Relaxed structures from a DFT study of a free-standing 0.63 nm thick (110) film of RuAl (Pm-3m); 3 atomic layers, with 7.9 H atoms/nm² adsorbed in an ordered layer on the top face

They can include metastable forms, forms that only their symmetry keeps from distorting, and reference structures, such as a clean host or a free molecule. Many lattices were held, and may come from another functional.

A film (3 Al, 1 H and 3 Ru atoms), relaxed in PBEsol:
7
Lattice="2.983 0 0 0 4.2186 0 0 0 19.2" pbc="T T F"
Al 1.496 2.171 7.418
Ru 0.005 0.068 7.486
Ru 0.004 2.223 9.502
Al 1.496 0.092 9.563
H 0.006 1.489 11.004
Ru 0.005 4.172 11.67
Al 1.498 2.138 11.96

A film (3 Al, 1 H and 3 Ru atoms), relaxed in PBEsol:
7
Lattice="2.983 0 0 0 4.2186 0 0 0 19.2" pbc="T T F"
Ru 0.006 0.004 7.471
Al 1.498 2.114 7.522
Al 1.5 0.007 9.48
Ru 0.009 2.116 9.652
Ru 0.006 4.216 11.575
Al 1.502 2.102 11.84
H 2.971 0.036 13.194

A film (3 Al, 1 H and 3 Ru atoms), relaxed in PBEsol:
7
Lattice="2.983 0 0 0 4.2186 0 0 0 19.2" pbc="T T F"
Ru 0.007 0.003 7.449
Al 1.499 2.113 7.436
Al 1.497 0.002 9.519
Ru 0.006 2.112 9.521
Al 1.494 2.109 11.597
Ru 0.002 4.217 11.657
H 1.494 0.039 12.682

A film (3 Al, 1 H and 3 Ru atoms), relaxed in PBEsol:
7
Lattice="2.983 0 0 0 4.2186 0 0 0 19.2" pbc="T T F"
Al 1.531 2.065 7.419
Ru 0.04 4.185 7.444
Ru 0.04 2 9.519
Al 1.532 4.122 9.516
Al 1.532 1.936 11.628
Ru 0.04 4.021 11.586
H 0.042 2.814 12.764

A film (3 Al, 1 H and 3 Ru atoms), relaxed in PBEsol:
7
Lattice="2.983 0 0 0 4.2186 0 0 0 19.2" pbc="T T F"
Al 1.497 1.869 7.534
Ru 0.005 3.98 7.55
Ru 0.005 1.86 9.619
Al 1.497 3.969 9.62
Al 1.497 1.841 11.693
Ru 0.005 3.96 11.754
H 1.497 3.663 12.752

A film (3 Al, 1 H and 3 Ru atoms, net moment 0.4 μB), relaxed in r2SCAN:
7
Lattice="2.983 0 0 0 4.2186 0 0 0 19.2" pbc="T T F"
Ru 0.005 3.986 7.525
Al 1.497 1.877 7.552
Ru 0.005 1.87 9.621
Al 1.497 3.977 9.618
Al 1.497 1.854 11.68
Ru 0.005 3.974 11.774
H 1.497 3.604 12.751
